Relaxed point defects in SrHfO3 (Pnma)

Each is one defect in a periodic cell, named by the atoms that it adds and removes. Nearby atoms may have rearranged, and its site needn't be the most stable one. Unless it was free, the lattice is the bulk crystal's, which may come from another functional.

Hf in place of one O atom (Hf17O47Sr16, charge +6), loosely relaxed in r2SCAN:
80
Lattice="0 0 11.5367 -5.7977 -8.1643 5.7684 5.7977 -8.1643 5.7684" pbc="T T T"
Sr -0.186 -2.046 2.801
Hf -2.901 -4.093 2.96
O 1.249 -3.716 4.072
O -1.654 -4.055 4.589
O 0.132 -6.123 5.538
Hf 0.093 -4.008 5.608
Sr 3.188 -6.123 5.708
Sr -2.77 -6.124 5.818
O -0.268 -2.078 6.084
O 1.655 -8.156 6.97
O 1.653 -4.09 6.972
O -4.204 -7.954 7.113
O 4.514 -8.02 7.354
O -1.403 -7.458 7.869
Sr 0.797 -6.124 7.871
O -1.402 -4.788 7.869
O -2.606 -10.27 8.249
O 3.095 -10.235 8.458
Sr 0.066 -10.309 8.587
Hf -3.056 -8.46 8.623
Sr 0.066 -1.938 8.585
Hf 2.931 -8.225 8.669
O 2.965 -6.123 8.788
Hf -1.284 -6.123 9.514
O -4.557 -8.601 9.93
O 1.226 -8.432 9.868
O 1.226 -3.814 9.87
O 1.342 -11.939 10.025
O -1.608 -12.146 10.217
O 4.167 -8.248 10.264
O -2.019 -7.737 10.395
O -2.019 -4.508 10.395
O 0.148 -6.123 10.835
O -0.023 -14.288 11.273
Sr 2.885 -10.153 11.412
Hf -0.006 -12.241 11.514
Hf 5.78 -8.176 11.541
Sr 3.015 -6.123 11.485
Sr -2.906 -10.21 11.628
Hf 0.035 -8.171 11.576
Hf 0.034 -4.075 11.575
O -0.2 -10.142 11.716
O -0.201 -2.104 11.715
Sr -3.124 -6.123 12.077
O 1.568 -7.939 12.776
O 1.567 -4.305 12.777
O 1.592 -12.463 12.885
O -4.277 -8.199 12.918
O -1.285 -12.391 13.121
O -1.292 -7.845 13.142
O 4.452 -7.772 13.081
O -1.293 -4.402 13.141
O 3.19 -10.14 14.014
O -2.703 -10.176 14.226
Sr -0.187 -10.202 14.338
Sr -0.176 -14.287 14.404
Hf -2.867 -12.186 14.437
Hf 2.741 -11.951 14.392
Hf 2.933 -8.096 14.387
Hf 2.933 -4.151 14.386
Hf -2.901 -8.154 14.496
Sr 0.084 -6.123 14.458
O -3.153 -6.123 14.632
O 2.682 -6.123 14.778
O 1.248 -8.531 15.607
O 1.242 -11.808 15.701
O -4.458 -8.47 15.789
O -1.629 -12.161 16.031
O 4.187 -8.264 15.986
O -1.655 -8.192 16.126
O 0.229 -14.287 16.987
Hf 0.093 -8.239 17.144
Sr -2.913 -10.258 17.181
Hf -0.018 -12.234 17.31
Hf 5.791 -8.17 17.282
Sr 2.891 -10.201 17.397
O -0.269 -10.168 17.622
O 1.518 -12.212 18.69
O -1.348 -12.641 18.848
Sr 0.029 -14.288 20.234

Hf in place of one O atom (Hf17O47Sr16, charge -2, atomic moments summing to 1.4 μB), loosely relaxed in r2SCAN:
80
Lattice="0 0 11.5367 -5.7977 -8.1643 5.7684 5.7977 -8.1643 5.7684" pbc="T T T"
Sr -0.092 -2.133 2.929
O 1.331 -3.864 4.197
O -1.569 -3.742 4.45
O -0.143 -6.123 5.392
Hf 0.006 -8.164 5.818
Hf -5.775 -8.143 5.772
Sr 2.962 -6.146 5.789
Hf -0.024 -4.101 5.805
Sr -2.806 -6.082 5.864
Hf 0.05 -0.074 5.87
O 0.115 -2.086 6.228
O -4.205 -7.889 7.108
O 1.56 -7.843 7.142
O 1.462 -4.477 7.127
O 4.432 -7.913 7.297
O -1.384 -4.353 7.308
O -1.283 -7.92 7.368
O -2.865 -10.212 8.19
O 2.958 -10.195 8.279
Sr 0.05 -6.069 8.602
Hf 2.877 -4.089 8.629
Hf 2.9 -12.24 8.653
Sr -0.065 -10.246 8.655
Hf -2.83 -8.208 8.665
Hf 2.889 -8.158 8.676
Sr -0.153 -2.077 8.729
O -2.777 -6.193 9.005
O 2.796 -6.145 9.067
O 1.346 -11.937 9.936
O 1.354 -8.467 9.999
O 1.253 -3.778 9.964
O -1.512 -11.874 10.084
O -4.381 -8.577 10.052
O -1.544 -8.521 10.226
O 4.293 -8.449 10.219
O -1.675 -3.788 10.318
O -0.054 -14.294 11.086
O -0.097 -6.112 11.116
Hf -0.025 -12.255 11.506
Sr -2.914 -10.29 11.548
Hf 0.012 -8.136 11.498
Hf -0.008 -4.072 11.541
Sr 2.759 -10.274 11.555
Sr -2.772 -6.11 11.555
Sr 3.099 -6.073 11.574
O 0.056 -10.161 11.864
O 0.078 -2.04 11.941
O -1.629 -12.434 12.805
O 1.626 -12.426 12.783
O 1.574 -4.408 12.832
O -4.169 -7.859 12.871
O 1.574 -7.873 12.903
O -1.324 -7.804 13.103
O 4.554 -7.957 13.184
O -1.257 -4.368 13.173
O -2.919 -10.179 14.082
O 2.995 -10.157 14.077
Sr 0.075 -9.528 14.34
Hf -0.021 -12.267 14.386
Hf -2.911 -8.146 14.444
Hf 2.988 -8.143 14.448
Sr 0.171 -6.037 14.419
Hf 2.791 -12.253 14.507
Sr 0.155 -14.942 14.695
O -2.988 -6.105 14.846
O 2.965 -6.099 14.764
O -4.458 -8.467 15.761
O 1.455 -8.243 15.866
O -1.642 -12.053 16.023
O 4.262 -8.479 16.011
O -1.548 -8.43 15.997
O -0.082 -14.38 17.163
Hf 0.089 -12.257 17.181
Sr -2.97 -10.25 17.211
Sr 2.788 -10.138 17.301
O 0.107 -10.172 17.704
O 1.651 -12.501 18.567
O -1.336 -12.492 18.813
Sr 0.109 -14.197 20.069
Hf -2.843 -12.226 20.14

Hf in place of one O atom (Hf17O47Sr16, charge -4), loosely relaxed in r2SCAN:
80
Lattice="0 0 11.5367 -5.7977 -8.1643 5.7684 5.7977 -8.1643 5.7684" pbc="T T T"
Sr -0.1 -2.145 2.939
O 1.324 -3.868 4.193
O -1.574 -3.732 4.472
O -0.148 -6.124 5.393
Hf 0.016 -8.173 5.826
Sr 2.977 -6.15 5.786
Hf -0.028 -4.103 5.825
Sr -2.78 -6.084 5.905
O 0.122 -2.093 6.237
O -4.177 -7.922 7.068
O 1.579 -7.838 7.122
O 1.489 -4.475 7.113
O 4.442 -7.875 7.314
O -1.344 -4.356 7.349
O -1.263 -7.923 7.384
O -2.863 -10.223 8.168
O 2.989 -10.193 8.276
Sr 0.065 -6.066 8.612
Hf 2.894 -12.238 8.663
Sr -0.092 -10.25 8.651
Hf -2.839 -8.219 8.67
Hf 2.891 -8.147 8.681
Sr -0.194 -2.106 8.729
O -2.822 -6.207 8.99
O 2.703 -6.151 9.09
O 1.322 -11.919 9.901
O 1.317 -8.474 9.955
O 1.263 -3.753 9.967
O -1.534 -11.861 10.094
O -4.352 -8.648 10.081
O -1.553 -8.517 10.229
O 4.259 -8.443 10.248
O -1.628 -3.782 10.291
O -0.08 -14.296 11.04
O -0.106 -6.1 11.114
Hf 0.02 -16.288 11.542
Hf -0.021 -12.252 11.505
Hf 0.008 -8.135 11.487
Sr -2.774 -6.074 11.541
Hf -0.009 -4.063 11.528
Sr -2.921 -10.302 11.559
Sr 2.727 -10.27 11.559
Hf -5.737 -8.237 11.637
Sr 3.13 -6.065 11.578
O 0.062 -10.146 11.828
O 0.068 -2.032 11.955
O 1.677 -12.369 12.686
O -1.642 -12.422 12.77
O 1.59 -4.411 12.817
O 1.587 -7.871 12.875
O -4.159 -7.836 12.871
O -1.33 -7.787 13.094
O 4.563 -7.95 13.198
O -1.244 -4.361 13.186
O -2.914 -10.168 14.089
O 2.98 -10.149 14.078
Sr 0.059 -9.521 14.326
Hf -2.882 -12.263 14.409
Hf -0.047 -12.288 14.352
Hf 2.988 -8.152 14.447
Hf -2.917 -8.143 14.449
Sr 0.177 -6.04 14.421
Hf 2.701 -12.26 14.528
Sr 0.222 -14.968 14.744
O 2.944 -6.1 14.767
O -2.968 -6.101 14.882
O -4.482 -8.468 15.741
O 1.447 -8.243 15.861
O 4.247 -8.488 16.024
O -1.562 -8.433 16.019
O -1.673 -12.07 16.074
Hf 0.118 -12.266 17.149
O -0.065 -14.377 17.188
Sr -3.002 -10.238 17.199
Sr 2.784 -10.176 17.291
O 0.141 -10.173 17.703
O 1.658 -12.533 18.61
O -1.302 -12.491 18.851
Sr 0.133 -14.193 20.046
Hf -2.84 -12.229 20.136

Hf in place of one O atom (Hf17O47Sr16, charge +3, atomic moments summing to 0.9 μB), loosely relaxed in r2SCAN:
80
Lattice="0 0 11.5367 -5.7977 -8.1643 5.7684 5.7977 -8.1643 5.7684" pbc="T T T"
Sr -0.176 -2.141 2.827
O 1.233 -3.765 4.162
O -1.645 -3.951 4.572
O 0.153 -6.123 5.533
Sr 3.109 -6.123 5.708
Sr -2.799 -6.123 5.811
Hf 0.013 -4.065 5.762
O -0.094 -2.078 6.222
O -4.175 -7.973 6.999
O 1.728 -8.047 6.998
O 1.737 -4.199 6.993
O 4.601 -8.014 7.407
O -1.283 -7.545 7.599
O -1.263 -4.672 7.589
Sr 0.868 -6.117 8.137
O -2.724 -10.256 8.224
O 3.065 -10.239 8.375
Hf -3.117 -8.354 8.646
Hf 2.877 -12.255 8.696
Sr -0.113 -10.173 8.723
Hf 3.007 -8.239 8.672
Sr -0.114 -2.077 8.72
O 3.096 -6.123 8.907
Hf -1.521 -6.124 9.179
O 1.275 -11.944 9.937
O -4.596 -8.586 9.936
O 1.322 -8.343 9.91
O 1.321 -3.906 9.908
O -1.705 -8.232 10.214
O -1.715 -4.038 10.219
O -1.657 -12.04 10.255
O 4.176 -8.418 10.309
O -0.267 -6.125 10.935
O -0.076 -14.288 11.215
Hf -0.021 -12.229 11.508
Sr 2.755 -10.178 11.459
Hf -0.032 -8.126 11.504
Sr 3.047 -6.123 11.532
Hf -0.032 -4.125 11.503
Sr -3.007 -10.217 11.576
Hf 5.755 -8.193 11.589
O -0.029 -10.151 11.765
O -0.038 -2.099 11.757
Sr -3.013 -6.122 11.867
O 1.623 -12.449 12.769
O 1.539 -7.856 12.809
O 1.537 -4.389 12.809
O -4.222 -8.027 12.858
O -1.312 -7.862 13.136
O 4.453 -7.801 13.132
O -1.314 -4.386 13.134
O -1.194 -12.397 13.177
O 3.079 -10.155 13.993
O -2.733 -10.172 14.145
Sr -0.002 -14.287 14.418
Hf -2.788 -12.171 14.44
Hf 2.684 -12.06 14.409
Sr -0.177 -10.109 14.364
Hf 2.87 -8.127 14.404
Sr 0.096 -6.122 14.45
Hf 2.869 -4.12 14.406
Hf -2.921 -8.155 14.464
O -3.066 -6.123 14.711
O 2.743 -6.123 14.803
O 1.205 -11.82 15.705
O -4.526 -8.466 15.702
O 1.231 -8.482 15.697
O 4.135 -8.369 16.025
O -1.62 -11.99 16.075
O -1.649 -8.292 16.114
O 0.053 -14.286 16.989
Sr -3.045 -10.234 17.227
Sr 2.794 -10.196 17.344
Hf 0.018 -8.18 17.292
Hf 5.774 -8.184 17.275
Hf -0.042 -12.215 17.357
O -0.1 -10.164 17.762
O 1.573 -12.382 18.629
O -1.347 -12.609 18.898
Sr 0.061 -14.286 20.196

Hf in place of one O atom (Hf17O47Sr16, charge +1, atomic moments summing to 0.7 μB), loosely relaxed in r2SCAN:
80
Lattice="0 0 11.5367 -5.7977 -8.1643 5.7684 5.7977 -8.1643 5.7684" pbc="T T T"
Sr -0.16 -2.126 2.827
O 1.23 -3.769 4.153
O -1.659 -3.902 4.574
O 0.114 -6.123 5.479
Sr 3.089 -6.123 5.689
Hf -0.009 -8.18 5.779
Hf -0.009 -4.066 5.78
Sr -2.75 -6.124 5.857
O -0.039 -2.068 6.213
O -4.155 -7.976 6.955
O 1.758 -8.017 6.968
O 1.758 -4.229 6.969
O 4.616 -7.989 7.424
O -1.209 -7.659 7.53
O -1.208 -4.586 7.529
Sr 0.793 -6.122 8.143
O -2.714 -10.257 8.235
O 3.047 -10.226 8.355
Hf -3.096 -8.279 8.636
Hf 2.875 -12.245 8.699
Sr -0.171 -10.145 8.719
Hf 2.999 -8.226 8.664
Sr -0.17 -2.1 8.718
O 3.069 -6.123 8.936
Hf -1.513 -6.126 9.266
O 1.246 -11.936 9.908
O -4.607 -8.539 9.924
O 1.32 -8.345 9.902
O 1.32 -3.902 9.903
O -1.667 -8.363 10.212
O -1.671 -3.89 10.211
O -1.668 -12.034 10.269
O 4.163 -8.434 10.314
O -0.087 -14.288 11.198
O -0.285 -6.124 11.158
Hf -0.018 -12.229 11.509
Sr 2.722 -10.176 11.49
Hf -0.051 -8.14 11.475
Hf -0.052 -4.107 11.474
Sr -3.029 -10.214 11.55
Hf 5.755 -8.19 11.583
Sr 3.036 -6.123 11.558
O 0.01 -10.178 11.809
O 0.007 -2.069 11.804
Sr -3.008 -6.123 11.883
O 1.641 -12.444 12.726
O 1.561 -7.886 12.796
O 1.558 -4.358 12.798
O -4.225 -8.01 12.857
O 4.465 -7.808 13.137
O -1.182 -12.42 13.192
O -1.313 -7.915 13.154
O -1.316 -4.332 13.152
O 3.085 -10.154 14.001
O -2.753 -10.184 14.123
Sr 0.005 -14.286 14.438
Hf -2.799 -12.184 14.432
Hf 2.702 -12.13 14.403
Sr -0.163 -10.122 14.367
Hf 2.859 -8.151 14.401
Sr 0.108 -6.122 14.39
Hf 2.858 -4.095 14.401
Hf -2.923 -8.165 14.467
O -3.035 -6.123 14.742
O 2.753 -6.123 14.782
O 1.193 -11.868 15.694
O -4.554 -8.472 15.674
O 1.228 -8.477 15.688
O 4.126 -8.377 16.039
O -1.631 -11.974 16.08
O -1.66 -8.344 16.113
O 0.009 -14.287 16.987
Sr -3.077 -10.235 17.259
Sr 2.77 -10.197 17.319
Hf 5.779 -8.182 17.276
Hf -0.043 -12.22 17.351
O -0.038 -10.178 17.75
O 1.57 -12.401 18.628
O -1.335 -12.603 18.903
Sr 0.066 -14.287 20.191

Hf in place of one O atom (Hf17O47Sr16, charge +5, atomic moments summing to 0.6 μB), loosely relaxed in r2SCAN:
80
Lattice="0 0 11.5367 -5.7977 -8.1643 5.7684 5.7977 -8.1643 5.7684" pbc="T T T"
Sr -0.17 -2.089 2.784
Hf -2.902 -4.092 2.943
O 1.234 -3.734 4.11
O -1.657 -4.037 4.588
O 0.124 -6.124 5.572
Sr 3.168 -6.123 5.713
Hf 0.069 -4.03 5.66
Sr -2.783 -6.124 5.819
O -0.243 -2.085 6.137
O 1.683 -8.123 6.981
O -4.172 -8.027 7.04
O 1.682 -4.125 6.983
O 4.567 -8.021 7.385
O -1.372 -7.483 7.802
O -1.372 -4.764 7.8
Sr 0.836 -6.125 7.977
O -2.648 -10.266 8.279
O 3.101 -10.237 8.427
Sr 0.026 -10.269 8.629
Hf -3.08 -8.43 8.629
Sr 0.027 -1.978 8.627
Hf 2.968 -8.232 8.671
O 3.026 -6.123 8.823
Hf -1.411 -6.123 9.412
O -4.582 -8.581 9.924
O 1.27 -8.411 9.877
O 1.271 -3.835 9.878
O 1.313 -11.948 9.977
O -1.64 -12.145 10.239
O 4.161 -8.294 10.293
O -1.889 -7.899 10.346
O -1.887 -4.344 10.346
O 0.018 -6.123 10.852
O -0.015 -14.287 11.27
Sr 2.844 -10.165 11.433
Hf -0.012 -12.234 11.505
Hf 0.004 -8.143 11.531
Sr 3.017 -6.123 11.494
Hf 0.003 -4.103 11.531
Sr -2.92 -10.207 11.601
Hf 5.768 -8.188 11.562
O -0.185 -10.139 11.69
O -0.183 -2.107 11.691
Sr -3.097 -6.123 11.997
O 1.624 -12.385 12.811
O 1.551 -7.931 12.786
O 1.55 -4.315 12.788
O -4.252 -8.165 12.889
O -1.293 -7.847 13.142
O 4.452 -7.785 13.111
O -1.294 -4.4 13.141
O -1.232 -12.39 13.153
O 3.151 -10.145 14.046
O -2.698 -10.174 14.195
Sr -0.171 -10.16 14.32
Sr -0.101 -14.287 14.432
Hf -2.83 -12.179 14.439
Hf 2.717 -11.98 14.398
Hf 2.906 -8.098 14.393
Hf 2.906 -4.149 14.393
Hf -2.902 -8.155 14.479
Sr 0.074 -6.123 14.456
O -3.129 -6.123 14.621
O 2.671 -6.123 14.786
O 1.233 -8.513 15.645
O 1.217 -11.827 15.694
O -4.487 -8.46 15.743
O 4.156 -8.266 16.009
O -1.634 -12.115 16.059
O -1.658 -8.209 16.125
O 0.17 -14.287 17.018
Sr -2.954 -10.247 17.201
Hf 0.07 -8.218 17.195
Hf -0.03 -12.222 17.33
Hf 5.786 -8.177 17.274
Sr 2.878 -10.204 17.37
O -0.244 -10.161 17.675
O 1.543 -12.246 18.66
O -1.348 -12.627 18.877
Sr 0.046 -14.287 20.226

Hf in place of one O atom (Hf17O47Sr16, charge -1, atomic moments summing to 0.7 μB), loosely relaxed in r2SCAN:
80
Lattice="0 0 11.5367 -5.7977 -8.1643 5.7684 5.7977 -8.1643 5.7684" pbc="T T T"
Sr -0.034 -2.146 2.934
O 1.38 -3.889 4.244
O -1.519 -3.731 4.398
O -0.166 -6.123 5.395
Hf -5.771 -8.157 5.768
Hf 0.001 -8.16 5.82
Sr 2.914 -6.158 5.797
Hf -0.027 -4.102 5.798
Sr -2.848 -6.091 5.854
O 0.139 -2.08 6.211
O 4.36 -7.957 7.227
O -4.27 -7.852 7.173
O 1.479 -7.828 7.223
O 1.395 -4.523 7.178
O -1.467 -4.295 7.248
O -1.365 -7.924 7.294
O -2.935 -10.201 8.217
O 2.899 -10.206 8.276
Sr -0.024 -6.085 8.604
Hf 2.841 -4.093 8.607
Sr -0.002 -10.235 8.658
Hf -2.839 -8.193 8.666
Hf 2.878 -8.176 8.676
Sr -0.076 -2.067 8.725
O -2.689 -6.169 9.025
O 2.929 -6.148 9.052
O 1.393 -11.961 9.997
O -1.456 -11.841 10.038
O 1.287 -3.815 9.997
O -4.355 -8.484 10.077
O 1.424 -8.466 10.07
O -1.481 -8.54 10.171
O 4.345 -8.489 10.167
O -1.658 -3.772 10.303
O -0.071 -14.294 11.107
O -0.097 -6.123 11.123
Hf -0.041 -12.256 11.492
Sr -2.885 -10.272 11.53
Sr 2.817 -10.278 11.549
Hf 0.022 -8.142 11.502
Hf -0.003 -4.078 11.549
Hf -5.744 -8.228 11.636
Sr -2.783 -6.128 11.569
Sr 3.059 -6.08 11.576
O 0.091 -10.175 11.905
O 0.088 -2.049 11.947
O -1.666 -12.412 12.779
O 1.525 -12.53 12.891
O -4.218 -7.828 12.919
O 1.54 -4.423 12.879
O 1.543 -7.825 12.953
O 4.51 -7.968 13.13
O -1.355 -7.857 13.071
O -1.291 -4.379 13.14
O -3.021 -10.195 14.057
O 2.916 -10.158 14.081
Hf -0.043 -12.222 14.376
Sr 0.164 -9.456 14.354
Hf -2.906 -8.157 14.446
Sr 0.128 -6.02 14.421
Hf -2.892 -4.085 14.421
Hf 2.821 -12.252 14.522
Hf 3.009 -8.129 14.453
Sr 0.039 -14.975 14.654
O -2.954 -6.116 14.843
O 3.048 -6.092 14.77
O -4.39 -8.464 15.828
O -1.58 -12.007 15.93
O -1.493 -8.467 15.942
O 4.333 -8.521 15.946
O 1.521 -8.204 15.933
O -0.123 -14.367 17.13
Hf 0.101 -12.25 17.184
Sr -2.923 -10.262 17.23
Sr 2.839 -10.12 17.309
O 0.119 -10.176 17.698
O 1.619 -12.52 18.589
O -1.381 -12.45 18.742
Sr 0.081 -14.192 20.067
Hf -2.835 -12.222 20.142

Hf in place of one O atom (Hf17O47Sr16, charge -3, atomic moments summing to 0.7 μB), loosely relaxed in r2SCAN:
80
Lattice="0 0 11.5367 -5.7977 -8.1643 5.7684 5.7977 -8.1643 5.7684" pbc="T T T"
Sr -0.11 -2.125 2.929
O 1.313 -3.858 4.182
O -1.582 -3.747 4.465
O -0.123 -6.124 5.397
Hf 0.016 -8.174 5.823
Sr 2.985 -6.132 5.784
Hf -0.024 -4.1 5.815
Sr -2.765 -6.096 5.875
O 0.105 -2.088 6.23
O -4.164 -7.924 7.05
O 1.602 -7.844 7.104
O 1.493 -4.445 7.111
O 4.469 -7.879 7.335
O -1.36 -4.368 7.326
O -1.252 -7.923 7.393
O -2.853 -10.223 8.18
O 2.985 -10.188 8.286
Sr 0.073 -6.064 8.601
Hf 2.898 -12.236 8.655
Sr -0.093 -10.247 8.666
Hf -2.834 -8.219 8.665
Hf 2.9 -8.137 8.678
Sr -0.181 -2.087 8.722
O -2.818 -6.203 8.992
O 2.699 -6.143 9.092
O 1.326 -11.939 9.908
O 1.323 -8.464 9.96
O 1.25 -3.747 9.96
O -1.54 -11.884 10.106
O -4.387 -8.633 10.053
O -1.568 -8.517 10.246
O 4.265 -8.43 10.245
O -1.677 -3.789 10.312
O -0.083 -14.297 11.072
O -0.102 -6.104 11.109
Hf 0.016 -16.296 11.542
Hf -0.02 -12.251 11.516
Sr 2.739 -10.265 11.545
Hf 0.01 -8.133 11.491
Sr -2.762 -6.098 11.55
Hf -0.011 -4.067 11.529
Sr -2.94 -10.304 11.559
Hf -5.745 -8.234 11.632
Sr 3.122 -6.074 11.58
O 0.077 -10.156 11.832
O 0.063 -2.034 11.944
O 1.649 -12.462 12.734
O -1.613 -12.435 12.808
O 1.584 -4.404 12.815
O -4.148 -7.864 12.855
O 1.589 -7.88 12.872
O -1.314 -7.785 13.106
O 4.563 -7.946 13.202
O -1.249 -4.365 13.178
O -2.872 -10.17 14.09
O 3.012 -10.153 14.054
Sr 0.023 -9.562 14.323
Hf -2.884 -12.264 14.416
Hf -0.023 -12.299 14.403
Hf 2.978 -8.153 14.443
Hf -2.911 -8.144 14.442
Sr 0.177 -6.044 14.424
Hf 2.747 -12.245 14.498
Sr 0.283 -14.908 14.713
O 2.922 -6.105 14.765
O -2.978 -6.101 14.853
O -4.494 -8.456 15.722
O 1.421 -8.266 15.832
O 4.228 -8.476 16.033
O -1.572 -8.412 16.028
O -1.667 -12.022 16.081
O -0.067 -14.379 17.184
Hf 0.083 -12.268 17.185
Sr -3.011 -10.228 17.208
Sr 2.767 -10.152 17.301
O 0.131 -10.171 17.725
O 1.667 -12.506 18.565
O -1.316 -12.507 18.851
Sr 0.128 -14.205 20.074
Hf -2.848 -12.231 20.141

Hf in place of one Sr atom (Hf17O48Sr15, charge +2), loosely relaxed in r2SCAN:
80
Lattice="0 0 11.5367 -5.7977 -8.1643 5.7684 5.7977 -8.1643 5.7684" pbc="T T T"
Sr -0.132 -2.099 2.933
O 1.31 -3.819 4.169
O -1.589 -3.844 4.46
O -0.004 -6.123 5.424
Sr -2.724 -6.126 5.743
Sr 2.953 -6.124 5.75
Hf 5.778 -8.137 5.771
Hf 0.013 -4.082 5.765
O 0.024 -2.018 6.115
O 1.665 -7.95 7.028
O 1.664 -4.298 7.029
O -4.323 -7.599 7.204
O -1.335 -4.407 7.349
O -1.332 -7.843 7.351
O 4.726 -7.569 7.632
O -2.796 -10.19 8.251
O 2.997 -10.189 8.255
Sr 0.15 -6.126 8.639
Sr -0.079 -10.218 8.652
Hf -2.893 -8.179 8.679
Hf 2.912 -8.13 8.686
Hf 2.911 -4.117 8.687
Sr -0.079 -2.023 8.653
O -3.291 -6.124 9.106
O 2.653 -6.123 9.072
O -4.494 -8.571 9.931
O 1.291 -8.485 9.934
O 1.29 -3.76 9.934
O 1.325 -11.995 10.023
O -1.606 -8.352 10.239
O -1.609 -3.894 10.24
O -1.631 -11.986 10.309
O 4.129 -8.488 10.295
O -0.14 -14.286 11.125
O 0.01 -6.123 11.206
Hf -0.019 -12.271 11.537
Sr -3.066 -10.176 11.489
Sr 2.805 -10.195 11.483
Hf 0.015 -8.178 11.545
Hf 5.78 -8.157 11.452
Hf 0.013 -4.068 11.545
Sr -2.728 -6.122 11.595
Sr 2.943 -6.122 11.578
O 0.033 -10.252 11.953
O 0.032 -1.992 11.951
O 1.606 -7.94 12.829
O -4.244 -7.846 12.811
O 1.604 -4.305 12.83
O 1.477 -12.811 12.968
O -1.307 -7.891 13.118
O 4.513 -7.796 13.083
O -1.307 -4.355 13.117
O -1.07 -12.836 13.4
O -2.803 -10.221 14.026
O 3.003 -10.221 14.023
Hf 0.373 -14.284 14.157
Hf 2.904 -12.232 14.447
Hf -2.895 -8.162 14.401
Hf 2.911 -8.156 14.405
Sr 0.113 -6.122 14.402
Hf -2.895 -4.083 14.4
Sr -0.134 -10.149 14.471
O -2.965 -6.122 14.75
O 2.815 -6.122 14.762
O 1.296 -11.849 15.692
O 1.307 -8.426 15.702
O -4.475 -8.412 15.791
O -1.589 -8.402 15.996
O -1.672 -11.926 16.066
O 4.165 -8.421 16.08
O -0.029 -14.289 16.274
Hf -0.018 -12.254 17.222
Sr -2.996 -10.212 17.251
Sr 2.73 -10.235 17.257
Hf 0.013 -8.165 17.301
O 0.027 -10.23 17.649
O 1.555 -12.563 18.577
O -1.286 -12.618 18.85
Sr 0.132 -14.287 20.177
Hf -2.886 -12.253 20.172
